Relaxed surfaces of P4Ga2Li2SrS2Ba4H2 (Pc)

Miller indices refer to the conventional cell with roughly a = 25.8 Å, b = 8.6 Å, c = 7.4 Å, beta = 95.5°. A slab's termination, or an adsorbate's site, needn't be the most stable one. Unless it was free, the lattice is the bulk crystal's, which may come from another functional.

A (100) slab (16 Ba, 8 Ga, 8 H, 8 Li, 16 P, 8 S and 4 Sr atoms), relaxed in r2SCAN with the first 40 atoms held:
68
Lattice="7.4058 0 0 0 8.6911 0 0 0 39.7986" pbc="T T F"
Ba 6.173 3.225 12.74
Ba 2.47 5.466 12.74
Ba 2.388 1.082 12.792
Ba 6.091 7.609 12.792
P 1.3 3.363 14.793
P 5.003 5.328 14.793
P 4.782 1.213 14.925
P 1.079 7.478 14.925
Ga 3.708 3.347 15.544
Ga 0.005 5.344 15.544
Li 7.317 1.166 15.601
Li 3.614 7.525 15.601
Ga 4.871 0.999 17.326
Li 1.263 3.182 17.27
Li 4.966 5.509 17.27
Ga 1.168 7.692 17.326
P 3.798 3.134 17.949
P 0.095 5.557 17.949
P 7.28 0.985 18.077
P 3.577 7.707 18.077
Ba 2.406 1.117 20.126
Ba 6.19 3.259 20.079
Ba 2.487 5.432 20.079
Ba 6.109 7.574 20.126
S 4.913 1.075 22.041
S 1.233 3.27 22.045
S 4.936 5.421 22.045
S 1.21 7.616 22.041
Sr 3.739 3.244 23.746
Sr 0.036 5.447 23.746
Sr 7.352 1.087 23.79
Sr 3.65 7.604 23.79
P 6.267 3.364 25.609
P 2.565 5.328 25.609
P 2.341 1.221 25.72
P 6.044 7.47 25.72
Li 4.876 1.164 26.398
Ga 1.265 3.351 26.363
Ga 4.968 5.34 26.363
Li 1.173 7.528 26.398
H 2.387 1.092 7.962
H 6.105 3.271 7.989
H 2.402 5.42 7.989
H 6.09 7.599 7.962
Ba 4.875 1.09 8.882
Ba 1.179 3.256 8.917
Ba 4.882 5.435 8.917
Ba 1.173 7.601 8.882
S 7.351 1.046 10.822
S 3.656 3.237 10.847
S 7.359 5.454 10.847
S 3.649 7.645 10.822
Ga 2.426 0.996 28.124
Li 6.227 3.167 28.085
Li 2.524 5.524 28.085
Ga 6.129 7.696 28.124
P 1.352 3.12 28.755
P 5.055 5.571 28.755
P 4.836 0.966 28.883
P 1.133 7.725 28.883
Ba 3.747 3.256 30.834
Ba 0.044 5.435 30.834
Ba 7.372 1.108 30.964
Ba 3.669 7.583 30.964
H 2.478 1.129 31.837
H 6.195 3.328 31.788
H 2.493 5.363 31.788
H 6.181 7.562 31.837

A (010) slab (32 Ba, 16 Ga, 16 H, 16 Li, 32 P, 16 S and 8 Sr atoms), relaxed in r2SCAN:
136
Lattice="7.4058 0 0 2.3994 25.7313 0 0 0 31.2307" pbc="T T F"
S 7.395 17.963 7.797
Ba 4.961 20.001 7.838
H 2.474 21.083 7.752
Ba 2.36 15.981 7.917
Ba 2.383 23.785 7.896
Ba 2.592 8.852 7.952
S 4.949 6.756 8.109
P 7.381 10.723 8.082
P 7.217 25.681 8.055
P 4.787 13.785 8.226
H 4.708 22.554 8.186
Sr 7.299 5.029 8.318
Li 4.829 2.367 8.41
P 2.251 3.028 8.365
Li 7.358 13.135 8.37
Ga 2.797 0.793 8.621
Ga 5.346 11.574 8.591
S 3.659 17.983 9.847
Ba 8.611 19.926 9.857
Ba 6.192 16.141 9.973
H 6.092 20.808 9.994
H 8.676 22.72 9.997
S 1.311 6.864 10.078
Ba 6.115 23.585 10.112
Li 6.14 0.674 10.231
Sr 3.713 5.104 10.189
Ba 6.195 8.675 10.157
P 3.787 10.83 10.215
Li 1.258 11.535 10.215
P 3.673 25.708 10.225
Ga 3.688 13.303 10.326
P 1.328 14.078 10.264
Ga 1.172 2.426 10.433
P 6.213 3.195 10.399
Ba 4.86 19.891 12.24
H 2.339 20.858 12.215
Ga 7.387 13.337 12.278
P 5.002 14.094 12.256
Ba 2.479 16.16 12.329
S 7.359 18.009 12.262
H 4.855 22.576 12.286
Ba 2.381 23.608 12.328
Ga 4.873 2.429 12.354
P 2.494 3.196 12.355
S 4.918 6.759 12.421
Ba 2.484 8.761 12.393
P 5.005 0.032 12.528
Li 2.467 0.687 12.528
Sr 7.407 5.083 12.453
P 7.517 10.939 12.512
Li 4.976 11.595 12.503
P 5.995 3.078 14.428
P 8.503 13.981 14.379
Li 1.126 2.389 14.49
S 1.188 6.817 14.544
Ba 6.099 8.757 14.492
Li 3.624 13.302 14.455
Ba 6.112 16.1 14.496
S 3.644 18.035 14.526
Ba 8.539 19.922 14.468
H 6.004 20.854 14.481
H 8.521 22.618 14.479
Ba 5.992 23.581 14.496
Ga 6.087 0.652 14.633
Sr 3.615 5.038 14.553
P 3.585 10.817 14.638
Ga 1.181 11.57 14.619
P 3.474 25.626 14.637
Ga 2.384 0.652 16.598
P 7.288 10.817 16.593
Ga 4.884 11.57 16.612
P 7.177 25.626 16.594
Li 4.828 2.389 16.741
Sr 7.318 5.038 16.678
S 4.891 6.817 16.687
Ba 2.397 8.757 16.738
Ba 2.409 16.1 16.734
S 7.347 18.035 16.705
Ba 2.29 23.581 16.735
P 2.292 3.078 16.803
Li 7.327 13.302 16.776
Ba 4.836 19.922 16.762
H 2.302 20.854 16.75
H 4.818 22.618 16.751
P 4.8 13.981 16.852
P 1.302 0.032 18.703
Li 6.17 0.687 18.703
P 3.814 10.939 18.719
Li 1.273 11.595 18.727
Sr 3.704 5.083 18.777
S 1.215 6.759 18.809
Ba 6.187 8.761 18.838
Ga 1.17 2.429 18.877
P 6.197 3.196 18.876
Ba 6.182 16.16 18.902
H 8.558 22.576 18.945
Ba 6.084 23.608 18.903
Ga 3.684 13.337 18.953
P 8.705 14.094 18.975
S 3.656 18.009 18.968
Ba 8.563 19.891 18.991
H 6.042 20.858 19.015
Ga 4.875 2.426 20.798
P 2.511 3.195 20.832
Ga 7.391 13.303 20.904
Li 2.437 0.674 21
Sr 7.416 5.104 21.042
P 7.49 10.83 21.016
Li 4.961 11.535 21.015
P 5.031 14.078 20.967
P 7.376 25.708 21.006
Ba 2.492 8.675 21.074
Ba 2.412 23.585 21.118
S 5.014 6.864 21.152
H 2.389 20.808 21.236
H 4.973 22.72 21.234
Ba 2.489 16.141 21.257
S 7.362 17.983 21.384
Ba 4.909 19.926 21.374
Ga 6.499 0.793 22.61
Ga 1.643 11.574 22.64
Li 1.126 2.367 22.82
P 5.954 3.028 22.866
Sr 3.596 5.029 22.913
Li 3.655 13.135 22.86
P 8.49 13.785 23.005
H 8.411 22.554 23.045
S 1.246 6.756 23.122
P 3.678 10.723 23.149
P 3.515 25.681 23.176
Ba 6.294 8.852 23.279
Ba 6.063 15.981 23.314
Ba 6.085 23.785 23.334
S 3.692 17.963 23.433
Ba 8.664 20.001 23.392
H 6.176 21.083 23.479

A (201) slab (32 Ba, 16 Ga, 16 H, 16 Li, 32 P, 16 S and 8 Sr atoms), relaxed in r2SCAN with the first 52 atoms held:
136
Lattice="8.6911 0 0 0 30.9567 0 0 0 27.9893" pbc="T T F"
H 1.094 8.143 11.827
H 5.43 8.107 11.852
Li 1.164 30.347 11.874
Ga 5.34 30.266 11.931
P 7.707 20.035 12.324
P 3.134 19.806 12.436
Ba 5.432 22.305 12.531
Ba 1.117 22.389 12.489
Sr 5.447 26.716 12.532
Sr 1.087 26.802 12.483
P 7.47 29.134 12.468
S 3.27 24.636 12.582
S 7.616 24.646 12.56
P 3.364 28.917 12.592
H 1.126 5.294 12.927
H 5.366 5.284 12.955
Li 5.509 18.592 13.03
Ga 0.999 18.691 12.982
P 0.976 1.474 13.219
P 5.563 1.252 13.338
Ba 3.259 3.726 13.423
Ba 7.578 3.835 13.379
Li 3.178 0.04 13.934
Ga 7.691 0.129 13.875
Ga 5.344 15.798 14.103
Li 1.166 15.898 14.056
Ba 1.096 7.564 14.45
Ba 5.422 7.575 14.469
S 7.64 9.847 14.506
S 3.24 9.867 14.526
Ba 5.466 12.097 14.592
Ba 1.082 12.186 14.553
P 7.478 14.687 14.65
P 3.363 14.454 14.761
H 3.261 6.048 14.93
H 7.597 6.084 14.905
Ga 3.351 28.207 15.008
Li 7.528 28.288 14.952
P 0.985 17.976 15.402
P 5.557 17.748 15.514
P 1.221 27.075 15.546
Ba 3.259 20.246 15.609
Ba 7.574 20.33 15.567
S 1.075 22.587 15.638
Sr 3.244 24.657 15.61
Sr 7.604 24.744 15.561
S 5.421 22.577 15.66
P 5.328 26.859 15.67
H 3.325 3.226 16.033
H 7.565 3.235 16.005
Li 3.182 16.533 16.107
Ga 7.692 16.633 16.059
S 7.668 14.227 8.236
Li 1.131 20.091 8.181
Ba 1.103 11.987 8.279
Ba 5.449 12.003 8.286
S 3.246 14.229 8.271
Ba 5.472 16.371 8.345
Ba 1.101 16.499 8.351
H 7.613 10.536 8.632
P 7.519 18.859 8.569
H 3.284 10.544 8.664
P 3.362 18.666 8.681
Ga 5.403 19.807 8.688
Li 7.566 1.39 9.069
Ba 7.602 24.507 9.337
P 5.603 21.956 9.398
P 1.029 22.174 9.365
Ba 3.232 24.459 9.4
S 1.057 26.741 9.446
P 1.159 0.143 9.463
S 5.424 26.717 9.474
Sr 3.234 28.707 9.543
Sr 7.592 28.822 9.501
Ga 3.265 1.117 9.553
P 5.314 30.914 9.566
H 3.311 7.234 9.97
H 7.576 7.257 9.967
Ga 7.835 20.862 9.992
Li 3.066 20.749 10.06
P 7.666 3.501 10.24
Ba 1.076 5.864 10.249
P 3.082 3.263 10.277
Ba 5.458 5.795 10.293
Li 5.607 2.113 10.931
Ga 0.856 2.207 10.874
Li 7.539 17.958 11.005
Ga 3.343 17.859 11.064
Ba 7.6 9.61 11.242
Ba 3.273 9.609 11.254
S 1.053 11.949 11.331
S 5.463 11.964 11.317
Ba 7.612 14.292 11.444
Ba 3.238 14.182 11.486
P 1.217 16.744 11.544
P 5.334 16.539 11.643
P 7.712 30.375 16.314
P 3.121 30.162 16.415
Ba 1.108 1.826 16.544
Ba 5.427 1.725 16.585
Ga 1.001 29.045 16.89
Li 7.432 13.764 17.05
Li 5.498 28.964 16.952
Ga 3.492 13.661 17.108
Ba 7.595 5.477 17.549
Ba 3.267 5.481 17.577
S 1.06 7.755 17.64
S 5.44 7.761 17.648
Ba 3.258 9.967 17.724
Ba 7.579 9.994 17.681
P 5.376 12.355 17.724
P 1.265 12.61 17.692
H 5.433 4.038 17.937
H 1.087 4.096 17.892
Li 1.279 26.154 17.927
Ga 5.202 26.059 17.996
Ga 1.076 14.766 18.403
P 7.716 15.915 18.418
P 3.184 15.724 18.522
Sr 1.132 22.616 18.579
Sr 5.416 22.575 18.64
P 3.324 24.755 18.628
P 7.439 24.951 18.575
Ba 5.451 18.152 18.701
Ba 1.124 18.273 18.72
S 3.299 20.459 18.75
S 7.621 20.496 18.73
Li 5.473 14.476 18.883
H 1.138 0.933 19.134
H 5.328 0.887 19.14
Ga 7.626 27.095 19.301
P 0.962 28.252 19.305
P 5.524 28.073 19.416
Ba 3.24 30.36 19.509
Ba 7.579 30.578 19.484
Li 3.214 26.818 19.826

A (101) slab (32 Ba, 16 Ga, 16 H, 16 Li, 32 P, 16 S and 8 Sr atoms), relaxed in r2SCAN with the first 64 atoms held:
136
Lattice="8.6911 0 0 0 27.5362 0 0 0 30.406" pbc="T T F"
Ga 1 26.019 12.125
Li 1.166 12.574 12.237
Li 5.513 25.945 12.203
Ga 5.344 12.488 12.305
S 1.075 19.448 12.284
S 5.421 19.444 12.307
Ba 7.574 17.233 12.719
Ba 3.259 17.16 12.779
P 7.478 11.527 13.088
P 0.985 14.901 13.084
P 3.363 11.325 13.247
P 5.557 14.703 13.245
H 1.126 1.986 13.508
H 5.366 1.984 13.537
Ba 5.466 8.99 13.61
Ba 1.082 9.068 13.551
Li 1.164 23.533 13.801
Ga 5.34 23.467 13.874
S 3.24 6.801 14.043
S 7.64 6.778 14.028
Ga 7.692 13.739 14.026
Li 3.182 13.652 14.095
Ba 3.259 0.569 14.341
Ba 7.578 0.665 14.274
Ba 1.096 4.54 14.485
Ba 5.422 4.555 14.5
P 0.976 25.865 14.646
P 7.47 22.484 14.651
P 3.364 22.3 14.82
P 5.563 25.675 14.811
Sr 1.087 20.214 15.187
H 3.261 3.17 15.291
H 7.597 3.199 15.259
Sr 5.447 20.141 15.254
Ga 7.691 24.701 15.586
Li 7.525 11.256 15.697
S 7.616 18.13 15.744
Li 3.178 24.626 15.663
Ga 3.347 11.169 15.765
S 3.27 18.125 15.767
Ba 5.432 15.841 16.239
Ba 1.117 15.914 16.179
P 1.213 10.208 16.548
P 7.707 13.583 16.544
P 5.328 10.006 16.708
P 3.134 13.385 16.705
H 3.325 0.665 16.997
H 7.565 0.668 16.968
Ba 7.609 7.749 17.012
Ba 3.225 7.671 17.07
Ga 3.351 22.148 17.334
Li 7.528 22.215 17.261
S 1.051 5.459 17.488
S 5.451 5.482 17.503
Ga 0.999 12.42 17.486
Li 5.509 12.334 17.555
Ba 1.113 26.883 17.735
Ba 5.432 26.787 17.802
Ba 7.596 3.221 17.945
Ba 3.269 3.236 17.96
P 1.221 21.165 18.111
P 7.715 24.547 18.106
P 5.328 20.982 18.281
P 3.128 24.357 18.272
P 3.299 24.825 8.1
Sr 1.291 22.724 8.468
Sr 5.284 22.723 8.509
S 7.611 20.873 8.734
S 3.295 20.66 8.875
Li 7.565 13.967 9.048
Ba 1.064 18.541 9.171
Ba 5.484 18.506 9.243
Li 1.739 26.345 9.249
Ga 3.286 13.815 9.583
P 1.174 12.865 9.688
P 7.664 16.281 9.724
P 5.326 12.694 9.832
P 3.09 16.08 9.8
H 3.337 3.392 10.091
H 7.588 3.391 10.092
Ba 3.223 10.343 10.083
Ba 7.598 10.464 10.052
Ga 3.406 24.74 10.429
S 1.037 8.213 10.467
S 5.45 8.231 10.5
Ga 0.865 15.146 10.635
Li 5.619 15.051 10.72
Ba 5.471 1.913 10.757
Ba 1.108 2.098 10.844
Ba 7.591 5.986 10.949
Li 7.574 24.806 10.897
Ba 3.276 5.993 10.967
P 7.794 27.186 11.19
P 1.17 23.737 11.275
P 3.087 26.996 11.318
P 5.339 23.588 11.417
Sr 7.617 21.494 11.736
H 1.095 4.637 11.786
H 5.439 4.559 11.795
Sr 3.24 21.421 11.844
Sr 3.238 18.698 18.649
Sr 7.604 18.738 18.741
H 1.098 1.857 18.844
H 5.429 1.824 18.872
Ga 1.003 23.425 19.005
Li 5.488 23.457 19.003
Li 1.266 9.831 19.093
Ga 5.206 9.737 19.173
S 1.11 16.703 19.198
S 5.363 16.701 19.214
Ba 3.249 14.447 19.743
Ba 7.563 14.594 19.752
P 0.973 12.223 19.946
P 7.432 8.831 19.988
P 3.321 8.593 20.074
P 5.513 12.051 20.095
Ga 7.622 11.095 20.194
H 1.182 26.887 20.446
Ga 5.743 21.192 20.53
H 5.375 26.868 20.477
Ba 1.118 6.298 20.57
Ba 5.444 6.28 20.618
Li 0.977 21.018 20.573
Li 3.222 10.918 20.742
S 3.261 4.088 21.027
S 7.642 4.07 21.016
Ba 7.634 25.658 21.241
Ba 3.288 25.42 21.395
Ba 1.125 1.857 21.52
Ba 5.429 1.863 21.528
P 7.472 20.04 21.514
P 1.041 23.301 21.452
P 5.602 23.223 21.63
Ga 7.724 22.299 21.86
H 3.283 0.442 22.33
H 7.62 0.552 22.265
